Relaxed structures: F-43m GaP(110) on Pm-3m SrTiO3(110)

1 cell of GaP(110) on 1 of SrTiO3(110), with [1-10] along [001]; the film is strained by +1.5% and +1.5% in the plane and −0.6% along its normal. The learned potential PET-MAD placed the film on the substrate, for up to three pairs of terminations. DFT then relaxed up to 6 Å on each side of the interface, with the rest of the substrate held and the rest of the film rigid, and the same atoms of each slab alone.

The strained slab of F-43m GaP(110) alone (10 Ga and 10 P atoms), relaxed in r2SCAN+rVV10:
20
Lattice="3.902 0 0 0 5.5182 0 0 0 30.72" pbc="T T F"
P 0.056 1.559 6.598
Ga 2.007 2.687 7.187
Ga 0.063 0.304 8.617
P 2.011 4.464 8.692
P 0.062 1.677 10.577
Ga 2.015 3.051 10.609
Ga 0.062 0.305 12.495
P 2.014 4.458 12.496
P 0.063 1.699 14.405
Ga 2.013 3.064 14.404
Ga 0.062 0.305 16.313
P 2.014 4.458 16.314
P 0.063 1.699 18.223
Ga 2.013 3.064 18.222
Ga 0.066 0.29 20.109
P 2.017 4.435 20.143
P 0.069 1.701 22.029
Ga 2.02 3.059 22.102
Ga 0.064 5.44 23.534
P 2.016 4.312 24.122
